Relaxed structures: P-3m1 PtTe2(0001) on P-3c1 Mg4Nb2O9(0001)

7 cells of PtTe2(0001) on 4 of Mg4Nb2O9(0001), with [41-50] along [11-20]; the film is strained by −3.9% and −3.9% in the plane and +6.9% along its normal. The learned potential PET-MAD placed the film on the substrate, for up to three pairs of terminations. DFT then relaxed up to 6 Å on each side of the interface, with the rest of the substrate held and the rest of the film rigid, and the same atoms of each slab alone.

The interface (48 Mg, 24 Nb, 108 O, 21 Pt and 42 Te atoms), relaxed in r2SCAN+rVV10:
243
Lattice="10.2757 0 0 -5.1378 8.899 0 0 0 50.4" pbc="T T F"
Mg -0.002 2.964 6.884
Mg 5.136 2.964 6.884
Mg -2.571 7.414 6.884
Mg 2.567 7.414 6.884
O 1.679 0.129 7.232
O 6.816 0.129 7.232
O 4.184 1.386 7.23
O 9.321 1.386 7.23
O 1.841 2.925 7.234
O 6.979 2.925 7.234
O -0.89 4.578 7.232
O 4.247 4.578 7.232
O 1.615 5.835 7.23
O 6.753 5.835 7.23
O -0.728 7.375 7.234
O 4.41 7.375 7.234
Nb 2.567 4.447 8.047
Nb 7.705 4.447 8.047
Nb -0.002 8.896 8.047
Nb 5.136 8.896 8.047
Mg 2.568 1.481 8.618
Mg 7.705 1.481 8.618
Mg -0.001 5.93 8.618
Mg 5.137 5.93 8.618
O 0.744 1.305 9.546
O 5.882 1.305 9.546
O -1.814 3.15 9.549
O 3.324 3.15 9.549
O 1.064 4.442 9.547
O 6.201 4.442 9.547
O -1.825 5.754 9.546
O 3.313 5.754 9.546
O -4.383 7.6 9.549
O 0.755 7.6 9.549
O -1.505 8.891 9.547
O 3.633 8.891 9.547
Mg -0.001 2.966 10.412
Mg 5.137 2.966 10.412
Mg -2.57 7.416 10.412
Mg 2.568 7.416 10.412
Nb 0 0 11.055
Nb 5.138 0 11.055
Nb -2.569 4.449 11.055
Nb 2.569 4.449 11.055
O -0.747 1.55 11.867
O 4.391 1.55 11.867
O 1.6 3.028 11.867
O 6.738 3.028 11.867
O -0.853 4.321 11.867
O 4.285 4.321 11.867
O -3.316 5.999 11.867
O 1.822 5.999 11.867
O -0.969 7.477 11.867
O 4.169 7.477 11.867
O -3.422 8.771 11.867
O 1.716 8.771 11.867
Mg 2.569 1.483 12.816
Mg 7.707 1.483 12.816
Mg 0 5.933 12.816
Mg 5.138 5.933 12.816
Mg 0 2.966 13.272
Mg 5.138 2.966 13.272
Mg -2.569 7.416 13.272
Mg 2.569 7.416 13.272
O 3.422 0.128 14.22
O 8.56 0.128 14.22
O 0.969 1.422 14.22
O 6.107 1.422 14.22
O 3.316 2.9 14.22
O 8.454 2.9 14.22
O 0.853 4.578 14.22
O 5.991 4.578 14.22
O -1.6 5.871 14.22
O 3.538 5.871 14.22
O 0.747 7.349 14.22
O 5.885 7.349 14.22
Nb 0 0 15.02
Nb 5.138 0 15.02
Nb -2.569 4.449 15.02
Nb 2.569 4.449 15.02
Mg 2.569 1.483 15.711
Mg 7.707 1.483 15.711
Mg 0 5.933 15.711
Mg 5.138 5.933 15.711
O 1.491 0 16.529
O 6.629 0 16.529
O -0.746 1.291 16.529
O 4.392 1.291 16.529
O 1.823 3.158 16.529
O 6.961 3.158 16.529
O -1.078 4.449 16.529
O 4.06 4.449 16.529
O -3.314 5.741 16.529
O 1.823 5.741 16.529
O -0.746 7.608 16.529
O 4.392 7.608 16.529
Mg 0 2.966 17.346
Mg 5.138 2.966 17.346
Mg -2.569 7.416 17.346
Mg 2.569 7.416 17.346
Nb 0 0 18.037
Nb 5.138 0 18.037
Nb -2.569 4.449 18.037
Nb 2.569 4.449 18.037
O 0.747 1.55 18.837
O 5.885 1.55 18.837
O -1.6 3.028 18.837
O 3.538 3.028 18.837
O 0.853 4.321 18.837
O 5.991 4.321 18.837
O -1.822 5.999 18.837
O 3.316 5.999 18.837
O -4.169 7.477 18.837
O 0.969 7.477 18.837
O -1.716 8.771 18.837
O 3.422 8.771 18.837
Mg 2.569 1.483 19.785
Mg 7.707 1.483 19.785
Mg 0 5.933 19.785
Mg 5.138 5.933 19.785
Mg 0 2.966 20.241
Mg 5.138 2.966 20.241
Mg -2.569 7.416 20.241
Mg 2.569 7.416 20.241
O 1.716 0.128 21.19
O 6.853 0.128 21.19
O 4.169 1.422 21.19
O 9.307 1.422 21.19
O 1.822 2.9 21.19
O 6.96 2.9 21.19
O -0.853 4.578 21.19
O 4.285 4.578 21.19
O 1.6 5.871 21.19
O 6.738 5.871 21.19
O -0.747 7.349 21.19
O 4.391 7.349 21.19
Nb 0.023 0.003 22.019
Nb 2.569 4.449 22.002
Nb 7.692 4.468 22.019
Nb -0.009 8.877 22.019
Mg 7.707 1.483 22.483
Mg 2.576 1.503 22.66
Mg 0.013 5.916 22.66
Mg 5.117 5.929 22.66
O 3.654 0.022 23.488
O 0.754 1.293 23.494
O 3.335 3.156 23.502
O 1.065 4.432 23.501
O 6.21 4.456 23.494
O -1.808 5.724 23.488
O 3.305 5.761 23.501
O 0.743 7.6 23.494
O 5.86 7.603 23.488
O 8.697 0.089 23.587
O 6.004 1.323 23.588
O 8.419 3.038 23.587
Mg -2.569 7.416 24.439
Mg 0.017 2.966 24.476
Mg 5.129 2.982 24.477
Mg 2.559 7.402 24.476
Nb -2.57 4.467 25.04
Nb 2.568 4.451 25.003
Nb -5.123 8.892 25.04
Nb -0.014 8.89 25.04
Mg 7.706 1.484 25.112
O -0.742 1.498 25.806
O 4.368 1.513 25.818
O 1.622 3.061 25.823
O 6.781 3.059 25.806
O 4.245 4.325 25.823
O -0.874 4.36 25.816
O -3.321 5.992 25.791
O 1.837 5.965 25.822
O -0.96 7.476 25.789
O 4.211 7.477 25.816
O -3.427 8.778 25.792
O 1.667 8.793 25.806
Mg 2.549 1.492 26.314
Mg 0.016 5.944 26.32
Mg 5.139 5.913 26.317
Te 5.495 1.955 29.039
Te -1.089 3.195 29.037
Te 3.281 8.278 29.034
Te 1.84 0.709 29.103
Te 2.56 4.475 29.091
Te 6.185 5.736 29.102
Te -0.339 6.98 29.095
Pt 4.044 0.258 30.53
Pt 7.703 1.513 30.513
Pt -1.829 5.306 30.53
Pt 5.481 7.874 30.529
Pt 1.091 2.797 30.571
Pt 4.758 4.045 30.572
Pt 1.844 6.597 30.567
Te -0.389 1.085 31.954
Te 3.306 2.349 31.971
Te 6.985 3.619 31.953
Te 0.354 4.904 31.97
Te 4.04 6.189 31.969
Te -2.571 7.445 31.962
Te 1.104 8.736 31.951
Te 1.794 0.676 34.733
Te 5.464 1.947 34.733
Te -1.142 3.219 34.733
Te 2.528 4.49 34.733
Te 6.198 5.761 34.733
Te -0.408 7.032 34.733
Te 3.262 8.304 34.733
Pt 3.994 0.251 36.187
Pt 7.664 1.522 36.187
Pt 1.058 2.794 36.187
Pt 4.728 4.065 36.187
Pt -1.878 5.336 36.187
Pt 1.792 6.608 36.187
Pt 5.462 7.879 36.187
Te -0.411 1.097 37.641
Te 3.259 2.369 37.641
Te 6.929 3.64 37.641
Te 0.323 4.911 37.641
Te 3.993 6.183 37.641
Te -2.613 7.454 37.641
Te 1.057 8.725 37.641
Te 1.8 0.676 40.481
Te 5.469 1.948 40.481
Te -1.136 3.219 40.481
Te 2.533 4.49 40.481
Te 6.203 5.761 40.481
Te -0.402 7.033 40.481
Te 3.268 8.304 40.481
Pt 4.001 0.252 41.929
Pt 7.671 1.523 41.929
Pt 1.065 2.795 41.929
Pt 4.735 4.066 41.929
Pt -1.871 5.337 41.929
Pt 1.799 6.608 41.929
Pt 5.469 7.88 41.929
Te -0.403 1.098 43.405
Te 3.266 2.369 43.405
Te 6.936 3.64 43.405
Te 0.331 4.912 43.405
Te 4 6.183 43.405
Te -2.605 7.454 43.405
Te 1.065 8.726 43.405

The strained slab of P-3m1 PtTe2(0001) alone (21 Pt and 42 Te atoms), relaxed in r2SCAN+rVV10:
63
Lattice="10.2757 0 0 -5.1378 8.899 0 0 0 28" pbc="T T F"
Te 1.825 0.666 6.816
Te 5.495 1.937 6.816
Te -1.111 3.209 6.816
Te 2.559 4.48 6.816
Te 6.229 5.751 6.816
Te -0.376 7.022 6.816
Te 3.293 8.294 6.816
Pt 4.03 0.245 8.283
Pt 7.7 1.517 8.283
Pt 1.094 2.788 8.283
Pt 4.764 4.059 8.283
Pt -1.841 5.331 8.283
Pt 1.828 6.602 8.283
Pt 5.498 7.873 8.283
Te -0.372 1.093 9.702
Te 3.298 2.364 9.701
Te 6.968 3.636 9.701
Te 0.362 4.907 9.702
Te 4.033 6.178 9.702
Te -2.574 7.45 9.702
Te 1.097 8.721 9.702
Te 1.818 0.675 12.549
Te 5.488 1.946 12.549
Te -1.118 3.218 12.549
Te 2.552 4.489 12.549
Te 6.222 5.76 12.549
Te -0.384 7.032 12.549
Te 3.286 8.303 12.549
Pt 4.018 0.25 14.003
Pt 7.688 1.522 14.003
Pt 1.082 2.793 14.003
Pt 4.752 4.064 14.003
Pt -1.854 5.336 14.003
Pt 1.816 6.607 14.003
Pt 5.486 7.878 14.003
Te -0.387 1.097 15.457
Te 3.283 2.368 15.457
Te 6.953 3.639 15.457
Te 0.347 4.911 15.457
Te 4.017 6.182 15.457
Te -2.589 7.453 15.457
Te 1.081 8.724 15.457
Te 1.824 0.675 18.297
Te 5.493 1.947 18.297
Te -1.112 3.218 18.297
Te 2.557 4.489 18.297
Te 6.227 5.761 18.297
Te -0.378 7.032 18.297
Te 3.291 8.303 18.297
Pt 4.025 0.251 19.746
Pt 7.695 1.523 19.746
Pt 1.089 2.794 19.746
Pt 4.759 4.065 19.746
Pt -1.847 5.336 19.746
Pt 1.823 6.608 19.746
Pt 5.493 7.879 19.746
Te -0.38 1.097 21.222
Te 3.29 2.369 21.222
Te 6.96 3.64 21.222
Te 0.355 4.911 21.222
Te 4.024 6.182 21.222
Te -2.581 7.454 21.222
Te 1.089 8.725 21.222
